Relaxed structures: amorphous Si oxynitride with 95% N

A learned potential made each cell by melting and quenching, and DFT then relaxed it at 0 K.

A cell of the glass, with its volume free (N54O3Si42), relaxed in r2SCAN+rVV10:
99
Lattice="10.2621 0 0 0 10.2621 0 0 0 10.2621" pbc="T T T"
N 7.024 4.098 0.139
Si 5.27 4.232 0.064
Si 9.34 0.196 0.281
Si 0.162 5.04 0.36
N 7.277 6.636 0.428
N 1.532 3.958 0.64
Si 4.281 9.264 0.616
Si 7.482 8.283 0.826
Si 6.565 0.716 0.878
N 6.042 9.296 0.853
N 0.433 6.609 1.088
N 9.164 4.287 1.244
N 8.227 1.084 1.302
Si 7.661 5.232 1.336
N 0.388 9.911 1.298
Si 0.01 8.221 1.743
N 5.034 4.196 1.817
Si 8.746 2.669 1.892
N 5.443 1.309 2.048
O 2.946 5.82 2.188
N 8.587 8.368 2.208
Si 1.301 3.438 2.301
N 3.771 9.32 2.31
N 0.092 2.27 2.446
Si 1.43 6.328 2.487
Si 5.772 2.863 2.646
Si 0.343 0.613 2.724
N 2.802 2.927 2.939
Si 3.714 4.527 2.86
O 7.544 5.664 2.91
N 7.471 2.988 2.964
N 1.237 7.954 3.001
Si 5.028 0.003 3.128
N 0.82 4.89 3.375
Si 2.598 8.9 3.535
N 6.419 9.415 3.527
Si 8.153 9.366 3.545
N 9.455 0.155 3.877
N 1.656 0.38 3.923
Si 2.904 1.68 4.198
N 5.35 2.914 4.303
N 4.095 0.467 4.547
N 3.879 5.022 4.486
Si 7.514 5.798 4.519
Si 7.092 2.8 4.64
N 3.241 7.861 4.816
Si 0.158 5.091 4.924
N 6.082 6.785 4.855
Si 6.416 8.456 4.964
N 8.074 8.566 5.048
N 9.219 6.269 5.078
Si 4.395 6.506 5.115
Si 0.271 0.168 5.228
N 7.437 1.459 5.441
N 7.437 4.32 5.387
Si 4.333 3.643 5.457
N 2.881 2.639 5.642
Si 9.254 7.815 5.883
N 0.396 8.896 5.914
N 5.733 9.378 6.133
N 0.753 4.392 6.347
Si 4.315 10.251 6.281
Si 6.632 0.552 6.527
N 0.485 1.363 6.456
Si 2.808 7.744 6.543
Si 1.514 2.779 6.644
N 3.986 6.556 6.786
N 5.08 4.17 6.916
Si 6.835 4.252 7.006
N 3.158 9.314 7.162
N 5.046 1.206 7.27
N 1.406 7.089 7.426
N 9.088 7.923 7.61
Si 0.427 8.496 7.642
N 7.793 0.156 7.684
Si 1.001 5.425 7.819
N 7.856 3.111 7.901
Si 4.118 5.309 7.926
N 7.326 5.535 8.02
Si 0.564 1.086 8.233
N 1.711 2.367 8.35
N 2.511 4.827 8.407
Si 7.819 8.841 8.384
Si 7.889 1.571 8.62
N 6.356 8.115 8.562
N 1.086 9.724 8.667
Si 2.84 9.484 8.869
Si 4.848 1.517 8.969
Si 8.223 4.427 8.969
N 9.962 5.024 8.973
Si 6.434 6.578 9.09
N 9.509 1.38 9.301
N 4.97 5.648 9.377
Si 2.488 3.458 9.467
N 6.445 1.452 9.625
N 4.178 3.032 9.629
N 3.856 0.306 9.723
O 3.251 8.276 9.97
N 8.538 9.081 9.968

A cell of the glass, with its volume free (N54O3Si42), relaxed in r2SCAN+rVV10:
99
Lattice="10.2795 0 0 0 10.2795 0 0 0 10.2795" pbc="T T T"
N 5.848 3.399 0.14
Si 3.318 1.413 0.236
N 8.752 8.133 0.224
Si 1.367 10.083 0.321
N 6.411 10.096 0.323
N 2.963 10.155 0.994
N 8.255 1.949 1.06
Si 7.439 3.551 1.099
N 3.382 2.884 1.236
N 5.465 7.808 1.208
Si 3.191 6.16 1.345
Si 1.744 3.616 1.456
Si 4.922 3.732 1.486
N 7.515 6.12 1.603
N 0.112 9.973 1.641
N 4.695 5.414 1.814
Si 9.188 8.648 1.806
Si 6.142 9.29 1.808
N 9.062 4.149 1.92
N 0.789 2.297 2.165
N 1.979 5.223 2.192
Si 5.972 6.521 2.242
Si 9.354 2.521 2.274
N 2.824 7.597 2.28
Si 3.279 9.264 2.415
N 6.35 3.486 2.49
Si 8.874 5.686 2.598
N 9.801 7.223 2.609
N 7.652 9.132 2.655
Si 0.912 0.703 2.871
N 4.85 9.812 2.901
Si 2.123 6.545 3.452
N 2.156 9.965 3.46
N 8.501 2.063 3.758
Si 6.901 2.736 3.88
N 6.138 7.174 3.878
O 5.747 1.693 4.257
N 8.965 5.67 4.321
Si 9.831 7.186 4.337
Si 7.261 8.598 4.274
N 3.595 6.099 4.391
Si 4.968 0.309 4.464
N 0.555 1.118 4.524
N 1.557 4.185 4.798
N 1.225 7.185 4.79
Si 3.083 4.628 4.853
Si 4.829 7.081 5.019
N 8.88 8.464 5.023
Si 1.91 0.21 5.058
Si 9.456 1.82 5.184
N 6.976 3.813 5.246
N 6.174 9.557 5.244
N 3.456 0.9 5.407
N 4.17 3.722 5.587
Si 8.447 4.651 5.606
N 3.823 8.429 5.652
N 9.565 3.363 5.934
Si 2.167 7.998 6.088
N 1.195 9.421 6.204
Si 5.691 3.634 6.322
Si 0.878 3.942 6.296
Si 9.702 9.294 6.34
Si 3.498 2.317 6.396
N 9.098 0.691 6.517
N 5.676 7.099 6.585
Si 5.371 8.828 6.608
N 8.22 5.775 6.919
N 5.127 2.172 6.965
O 0.529 5.373 7.086
N 2.002 2.842 7.267
Si 6.653 6.118 7.577
O 2.254 7.28 7.558
N 6.037 4.514 7.725
Si 9.631 6.362 7.701
N 9.541 8.131 7.655
N 5.904 9.828 7.879
Si 5.731 1.224 8.104
Si 8.925 1.436 8.061
N 9.846 2.794 8.548
N 7.254 1.893 8.667
Si 1.243 2.623 8.876
Si 6.698 3.639 9.033
Si 2.567 7.743 9.095
N 9.063 0.151 9.228
N 6.561 6.721 9.215
N 4.145 8.484 9.156
Si 9.706 8.788 9.237
N 4.51 1.101 9.338
N 9.58 5.997 9.36
Si 5.116 9.791 9.441
Si 9.731 4.25 9.604
N 1.175 8.695 9.62
N 1.758 1.262 9.724
N 8.018 4.291 9.878
Si 5.006 7.18 9.931
N 3.357 6.394 9.961
N 1.097 3.892 10.122
Si 7.771 0.814 10.216
Si 8.044 6.519 10.219

A cell of the glass, with its volume free (N54O3Si42), relaxed in r2SCAN+rVV10:
99
Lattice="10.2765 0 0 0 10.2765 0 0 0 10.2765" pbc="T T T"
Si 4.142 7.979 0.118
Si 6.232 9.205 0.181
Si 8.544 3.06 0.498
N 9.294 4.585 0.471
Si 0.847 5.014 0.533
Si 1.364 9.504 0.487
O 4.071 4.084 0.632
Si 1.236 2.269 0.691
O 4.007 6.535 0.841
N 7.791 8.949 0.789
N 4.405 1.533 1.047
N 9.862 2.014 1.041
N 4.852 9.111 1.161
N 9.409 6.984 1.525
Si 3.875 2.966 1.812
N 1.601 5.918 1.836
N 7.612 2.569 1.914
Si 7.902 7.614 2.026
Si 4.708 0.164 2.143
N 6.605 6.604 2.057
N 2.134 2.783 2.151
N 1.068 8.991 2.153
Si 3.23 6.361 2.282
Si 0.549 7.194 2.445
Si 9.076 1.955 2.556
O 3.326 0.162 3.02
N 6.214 0.294 3.023
Si 6.449 2.018 3.036
N 4.996 2.952 3.091
N 3.173 7.749 3.292
Si 2.322 9.171 3.301
N 4.186 5.421 3.353
Si 5.829 6.283 3.474
N 8.289 8.261 3.596
N 8.878 0.65 3.653
N 9.887 2.945 3.711
Si 1.336 3.012 3.693
Si 7.563 9.798 3.918
N 0.474 6.955 4.174
N 1.714 4.494 4.441
N 5.507 7.664 4.482
Si 5.552 3.705 4.563
N 6.497 5.134 4.584
N 6.74 2.447 4.689
N 1.342 1.594 4.775
Si 9.862 1.552 4.798
Si 3.306 5.081 4.813
Si 9.304 7.59 4.845
Si 3.873 7.977 5.012
N 2.32 9.26 5.098
Si 0.461 5.463 5.281
N 9.043 5.948 5.58
N 7.335 9.466 5.639
Si 2.399 0.68 5.717
N 4.241 3.911 5.719
N 3.247 6.515 5.748
Si 6.2 8.178 5.947
N 3.967 1.286 6.048
Si 7.436 5.426 5.992
N 9.843 8.83 6.027
Si 7.399 2.23 6.194
N 8.949 1.392 6.25
Si 1.221 8.906 6.514
N 4.746 8.929 6.459
Si 8.656 9.944 6.637
N 7.319 3.886 6.874
N 1.182 5.058 6.922
N 6.731 6.804 6.898
Si 3.9 2.781 6.959
Si 4.887 0.236 7.058
N 1.565 0.162 7.185
Si 2.464 6.21 7.197
N 6.429 1.224 7.266
N 1.706 7.68 7.566
N 2.392 2.603 7.788
Si 1.771 4.109 8.299
Si 6.671 3.724 8.445
N 8.372 9.929 8.359
Si 2.316 0.956 8.494
N 3.161 5.252 8.488
N 3.977 0.473 8.577
N 4.966 3.015 8.614
Si 6.613 6.798 8.648
Si 7.38 1.017 8.72
N 6.082 5.204 9.119
N 8.239 7.107 9.198
Si 1.246 7.665 9.202
N 7.777 2.657 9.267
Si 4.466 4.616 9.426
N 5.57 7.971 9.362
N 0.557 6.181 9.604
Si 8.743 8.767 9.615
Si 4.857 1.403 9.69
N 0.139 8.853 9.749
N 6.297 0.519 9.864
N 1.421 3.654 9.954
N 1.734 0.843 10.149
N 2.536 8.414 10.056
Si 9.202 6.205 10.261

A cell of the glass, with its volume free (N54O3Si42), relaxed in r2SCAN+rVV10:
99
Lattice="10.1882 0 0 0 10.1882 0 0 0 10.1882" pbc="T T T"
N 1.987 6.302 0.161
N 6.185 9.413 0.268
Si 2.61 4.727 0.364
Si 7.686 8.627 0.377
N 3.254 1.758 0.691
N 10.106 7.775 0.774
N 6.833 4.584 0.941
N 7.537 6.941 0.933
Si 2.36 0.261 0.983
N 3.537 9.135 1.078
Si 8.978 1.431 1.203
Si 6.45 2.928 1.177
N 4.928 6.7 1.185
N 8.72 9.88 1.174
Si 0.702 6.389 1.335
N 10.075 4.831 1.375
Si 6.369 5.945 1.862
Si 10.013 9.065 1.943
Si 3.565 2.67 2.011
N 7.604 2.01 2.089
N 0.033 2.241 2.108
N 2.887 4.283 2.051
Si 4.297 7.991 2.092
N 1.158 10.091 2.155
N 5.216 2.892 2.355
Si 10.017 3.831 2.809
O 1.205 6.775 2.859
N 2.713 1.697 3.15
Si 0.895 1.305 3.383
N 5.979 5.39 3.488
N 4.843 7.973 3.606
N 9.66 8.564 3.589
Si 7.688 1.584 3.832
Si 5.589 3.725 3.821
Si 2.645 4.203 3.803
N 1.097 3.449 4.01
N 9.235 4.807 4.064
N 7.004 0.006 4.308
Si 0.787 7.588 4.266
N 9.317 1.361 4.358
Si 3.742 1.696 4.434
Si 5.735 6.848 4.448
N 4.048 3.386 4.595
N 7.425 7.33 4.563
Si 8.206 8.882 4.559
N 6.754 2.818 4.704
N 4.14 0.101 4.854
N 1.282 0.437 4.917
N 2.253 5.39 4.937
Si 8.481 6.041 5.033
Si 0.534 4.682 5.079
N 2.293 8.025 5.108
Si 2.59 9.671 5.435
N 10.13 6.664 5.516
Si 5.783 10.137 5.537
Si 9.934 0.539 5.747
Si 3.115 6.57 5.856
N 4.921 6.413 5.964
N 8.884 9.337 6.116
N 5.464 1.35 6.548
Si 6.532 2.713 6.452
N 7.698 5.438 6.467
O 6.339 9 6.65
N 0.159 4.461 6.769
Si 6.068 5.587 7.11
Si 0.637 6.093 7.068
N 2.72 10.172 7.075
N 8.141 2.747 7.151
N 5.644 3.927 7.325
Si 8.727 4.337 7.376
N 2.294 6.386 7.374
N 0.035 0.923 7.452
Si 4.038 0.98 7.547
Si 7.797 9.264 7.485
Si 1.344 10.16 8.139
N 3.49 2.454 8.207
Si 8.831 1.627 8.275
N 7.538 0.528 8.378
O 10.072 6.525 8.401
N 1.21 8.545 8.647
N 4.705 0.126 8.806
Si 4.836 3.389 8.762
N 6.29 6.111 8.773
Si 2.372 7.262 8.868
N 8.353 8.383 8.908
N 4.032 7.618 9.02
N 8.755 4.667 9.1
Si 9.937 7.908 9.235
Si 6.189 0.685 9.412
Si 2.357 2.212 9.491
N 1.613 0.688 9.612
N 1.476 3.65 9.746
N 4.107 4.69 9.651
Si 4.84 6.258 9.692
N 5.956 2.365 9.805
Si 4.587 9.024 9.845
N 9.2 2.227 9.868
Si 7.546 5.585 9.898
Si 9.967 3.818 10.089

A cell of the glass, with its volume free (N54O3Si42), relaxed in r2SCAN+rVV10:
99
Lattice="10.2989 0 0 0 10.2989 0 0 0 10.2989" pbc="T T T"
N 6.859 1.352 0.197
Si 6.992 3.025 0.229
Si 3.139 0.415 0.35
N 2.749 4.474 0.481
O 8.405 6.395 0.451
N 4.607 9.865 0.718
Si 1.887 2.935 0.802
Si 7.438 7.893 0.857
Si 1.956 8.166 0.919
N 0.676 6.969 1.12
N 1.797 9.872 1.084
N 9.289 0.335 1.342
N 3.246 1.922 1.333
N 5.872 7.334 1.288
N 7.254 3.77 1.741
Si 4.676 8.534 1.73
Si 8.19 5.159 1.763
Si 0.629 0.486 1.911
N 0.756 2.282 2.016
N 3.191 7.725 2.001
N 9.772 4.747 2.318
N 8.248 8.259 2.33
Si 0.503 6.096 2.637
O 5.585 2.025 2.804
Si 8.902 9.73 2.753
Si 3.93 2.022 2.979
Si 5.924 6.896 3.005
Si 10.023 3.165 3.086
N 7.435 5.986 3.068
Si 6.902 2.948 3.171
N 0.27 9.8 3.335
N 1.948 5.569 3.364
Si 3.126 6.829 3.429
N 5.265 8.579 3.378
N 8.528 2.398 3.572
N 4.653 5.984 3.669
Si 8.441 7.198 3.697
N 10.127 7.119 3.872
N 3.467 3.447 4.04
N 3.646 0.699 4.105
N 8.025 10.06 4.18
Si 0.755 8.517 4.406
Si 4.775 4.497 4.545
N 2.476 8.053 4.496
N 0.602 3.339 4.576
N 6.307 3.699 4.623
Si 1.985 4.323 4.576
Si 4.581 9.559 4.632
Si 8.571 1.248 4.824
N 7.62 7.434 5.194
Si 7.448 9.124 5.536
Si 3.317 1.221 5.784
N 5.818 9.418 5.833
N 9.872 1.122 5.92
Si 6.288 2.644 6.011
N 7.486 1.47 6.104
Si 0.501 2.5 6.117
O 4.465 4.975 6.069
Si 2.447 8.466 6.177
N 0.758 8.721 6.177
N 4.728 1.969 6.274
N 1.836 5.01 6.275
N 3.516 9.819 6.311
Si 7.948 6.445 6.577
N 2.027 1.954 6.698
N 9.606 6.474 6.82
Si 3.286 5.609 6.945
N 8.448 9.285 6.939
N 3.226 7.302 7.068
Si 8.683 0.698 7.18
N 10.048 3.545 7.316
Si 0.358 5.178 7.321
Si 5.009 9.624 7.34
Si 9.844 8.244 7.353
N 6.316 3.274 7.568
N 6.974 5.905 7.721
Si 5.065 2.167 7.959
N 5.589 0.594 8.334
Si 2.288 1.892 8.476
Si 6.947 4.469 8.554
N 5.117 8.527 8.645
N 3.733 2.862 8.737
N 3.675 5.571 8.671
Si 3.859 7.452 8.67
N 9.077 1.154 8.774
Si 9.691 2.835 8.9
N 2.779 0.424 9.027
N 0.658 5.592 9.024
N 9.96 8.215 9.018
N 8.308 3.727 9.531
N 1.05 2.63 9.558
Si 4.144 4.185 9.68
Si 2.196 5.783 9.781
N 2.613 7.477 9.811
Si 5.848 10.029 9.793
N 5.822 4.189 9.911
Si 10.051 6.847 9.9
N 7.385 9.237 10.132
Si 8.298 0.444 10.238
